Relaxed point defects in Al4Sb2Te2Se (Cc)

Each is one defect in a periodic cell, named by the atoms that it adds and removes. Nearby atoms may have rearranged, and its site needn't be the most stable one. Unless it was free, the lattice is the bulk crystal's, which may come from another functional.

Mg in place of one Al atom (Al23MgSb12Se6Te12, charge +1), loosely relaxed in r2SCAN+rVV10:
54
Lattice="-9.6557 0 6.9136 -1.2923 -10.5509 -6.9542 1.2923 -10.5509 6.9542" pbc="T T T"
Se -1.313 -11.581 -4.362
Te -1.314 -7.635 -4.268
Al -2.386 -13.493 -3.524
Te -6.647 -11.596 -1.46
Sb -6.051 -7.494 -0.879
Sb -2.374 -5.402 -0.914
Te -2.577 -13.401 -0.828
Se -2.521 -9.566 -0.849
Al -7.407 -13.809 -0.064
Al -7.712 -9.442 -0.085
Al -3.564 -15.717 -0.046
Al -0.048 -13.639 -0.04
Al -0.334 -9.525 -0.039
Al -3.517 -7.626 -0.001
Te -7.204 -9.646 2.523
Sb -3.538 -15.742 2.603
Sb -7.161 -13.602 2.576
Sb 0.131 -13.59 2.627
Te 0.115 -9.61 2.603
Sb -7.182 -5.263 2.603
Sb 0.055 -5.244 2.638
Sb -3.641 -2.958 2.59
Te -3.448 -20.101 2.651
Se -3.631 -11.512 2.679
Te -3.674 -7.645 2.674
Al -4.755 -17.964 3.409
Al -1.015 -15.861 3.412
Al -8.367 -15.825 3.398
Al -8.798 -11.635 3.372
Al -8.447 -7.465 3.397
Al -1.153 -7.439 3.429
Al -4.637 -5.273 3.356
Al -4.622 -13.469 3.468
Al -1.449 -11.601 3.496
Al -8.359 -3.137 3.668
Sb -8.394 -15.785 6.047
Te -8.407 -11.517 6.021
Sb -4.758 -5.379 6.02
Se -8.609 -20.007 6.114
Te -1.02 -11.507 6.115
Sb -8.335 -7.584 6.058
Sb -1.054 -7.355 6.063
Te -4.765 -13.517 6.172
Te -8.658 -3.058 6.283
Se -4.736 -9.726 6.495
Al -5.899 -15.795 6.912
Al -2.209 -13.755 6.941
Al -9.566 -5.42 6.931
Al -9.499 -18.026 6.952
Al -2.413 -9.378 7.004
Al -5.822 -7.636 7.024
Mg -4.192 -11.311 8.648
Te -6.021 -7.602 9.663
Se -5.92 -11.513 10.586

Mg in place of one Al atom (Al23MgSb12Se6Te12, atomic moments summing to 0.6 μB), loosely relaxed in r2SCAN+rVV10:
54
Lattice="-9.6557 0 6.9136 -1.2923 -10.5509 -6.9542 1.2923 -10.5509 6.9542" pbc="T T T"
Se -1.309 -11.588 -4.331
Te -1.324 -7.65 -4.263
Al -2.397 -13.505 -3.524
Te -6.37 -11.557 -1.226
Sb -6.048 -7.507 -0.868
Sb -2.358 -5.395 -0.904
Te -2.568 -13.418 -0.828
Se -2.51 -9.562 -0.827
Al -7.33 -13.701 -0.064
Al -7.638 -9.528 -0.07
Al -3.563 -15.735 -0.047
Al -0.054 -13.66 -0.029
Al -0.323 -9.515 -0.023
Al -3.514 -7.617 0.004
Te -3.481 -20.123 2.626
Sb -3.576 -15.773 2.606
Sb -7.18 -13.618 2.596
Sb 0.088 -13.637 2.627
Te -7.21 -9.636 2.571
Te 0.086 -9.612 2.618
Sb -7.21 -5.25 2.603
Sb 0.055 -5.241 2.621
Sb -3.658 -2.941 2.604
Se -3.648 -11.535 2.672
Te -3.692 -7.629 2.682
Al -4.779 -17.999 3.419
Al -1.059 -15.887 3.417
Al -8.374 -15.838 3.408
Al -8.79 -11.639 3.403
Al -8.458 -7.456 3.408
Al -1.168 -7.431 3.423
Al -4.664 -5.254 3.369
Al -4.646 -13.488 3.47
Al -1.463 -11.629 3.484
Sb -4.764 -5.348 6.036
Se -8.548 -20.026 6.115
Sb -8.391 -15.803 6.056
Te -8.407 -11.525 6.053
Te -1.02 -11.515 6.105
Sb -8.341 -7.562 6.069
Sb -1.032 -7.365 6.061
Te -4.761 -13.528 6.174
Te -8.589 -3.033 6.212
Se -4.733 -9.689 6.441
Al -5.891 -15.813 6.917
Al -9.531 -5.358 6.907
Al -9.469 -18.065 6.955
Al -2.205 -13.756 6.958
Al -2.419 -9.384 6.984
Al -5.822 -7.612 7.014
Mg -4.281 -11.319 8.619
Te -6.042 -7.616 9.656
Se -6.088 -11.467 10.342
Al -7.062 -13.593 10.516
